Relaxed structures: Rh(001) on CuAlO2(01−12) (delafossite structure)

The metal film is strained to fit the substrate, and the learned potential PET-MAD placed it. DFT then relaxed the substrate's upper half and the film's two nearest planes, with the rest of the film rigid.

The substrate's slab alone (16 Al, 16 Cu and 32 O atoms), relaxed in r2SCAN+rVV10:
64
Lattice="5.6711 5.8723 0 -5.6711 5.8723 0 0 0 26.7782" pbc="T T F"
O -2.836 3.139 5.5
O -0.001 3.139 5.5
O 2.835 3.139 5.5
O -0.001 9.011 5.5
Cu 0 1.36 6.016
Cu -2.836 7.232 6.016
Cu 0 7.232 6.016
Cu 2.835 7.232 6.016
Al -1.418 4.103 6.074
Al 1.417 4.103 6.074
Al -1.418 9.975 6.074
Al 1.417 9.975 6.074
O -2.836 5.404 6.423
O 0 5.404 6.423
O 2.835 5.404 6.423
O 0 11.276 6.423
O -1.418 3.844 7.895
O 1.417 3.844 7.895
O -1.418 9.716 7.895
O 1.417 9.716 7.895
Al -2.836 5.018 8.34
Al 0 5.018 8.34
Al 2.835 5.018 8.34
Al 0 10.89 8.34
Cu -1.418 2.053 8.383
Cu 1.418 2.053 8.383
Cu -1.418 7.926 8.383
Cu 1.418 7.926 8.383
O -4.253 6.143 8.871
O -1.418 6.143 8.871
O 1.418 6.143 8.871
O 4.253 6.143 8.871
O -2.836 4.543 10.214
O 0 4.543 10.214
O 2.835 4.543 10.214
O 0 10.415 10.214
Cu 0 2.759 10.691
Al -4.254 5.666 10.732
Al -1.418 5.666 10.732
Al 1.417 5.666 10.732
Al 4.253 5.666 10.732
Cu -2.836 8.632 10.691
Cu 0 8.631 10.691
Cu 2.835 8.631 10.691
O 0 0.969 11.174
O -2.836 6.841 11.174
O 0 6.841 11.174
O 2.835 6.841 11.174
O -4.254 5.286 12.651
O -1.418 5.286 12.651
O 1.417 5.286 12.651
O 4.253 5.286 12.651
Al 0 0.713 12.997
Al -2.836 6.585 12.997
Al 0 6.585 12.997
Al 2.835 6.585 12.997
Cu -1.418 3.457 13.057
Cu 1.417 3.457 13.057
Cu -1.418 9.329 13.057
Cu 1.417 9.329 13.057
O -1.418 1.678 13.57
O 1.417 1.678 13.57
O -1.418 7.55 13.57
O 1.417 7.55 13.57

The strained film alone (36 Rh atoms), relaxed in r2SCAN+rVV10:
36
Lattice="5.6711 5.8723 0 -5.6711 5.8723 0 0 0 26.7782" pbc="T T F"
Rh -0.997 1.318 15.928
Rh -2.887 3.275 15.928
Rh 0.893 3.275 15.928
Rh -4.778 5.232 15.928
Rh -0.997 5.232 15.928
Rh 2.784 5.232 15.928
Rh -2.887 7.19 15.928
Rh 0.893 7.19 15.928
Rh -0.997 9.147 15.928
Rh 0.891 1.317 17.717
Rh -1 3.274 17.717
Rh 2.781 3.274 17.717
Rh -2.89 5.232 17.717
Rh 0.891 5.232 17.717
Rh 4.672 5.232 17.717
Rh -1 7.189 17.717
Rh 2.781 7.189 17.717
Rh 0.891 9.147 17.717
Rh -0.999 1.317 19.586
Rh -2.89 3.275 19.586
Rh 0.891 3.275 19.586
Rh -4.78 5.232 19.586
Rh -0.999 5.232 19.586
Rh 2.782 5.232 19.586
Rh -2.89 7.19 19.586
Rh 0.891 7.19 19.586
Rh -0.999 9.147 19.586
Rh 0.891 1.317 21.48
Rh -0.999 3.275 21.48
Rh 2.782 3.275 21.48
Rh -2.89 5.232 21.48
Rh 0.891 5.232 21.48
Rh 4.672 5.232 21.48
Rh -0.999 7.19 21.48
Rh 2.782 7.19 21.48
Rh 0.891 9.147 21.48
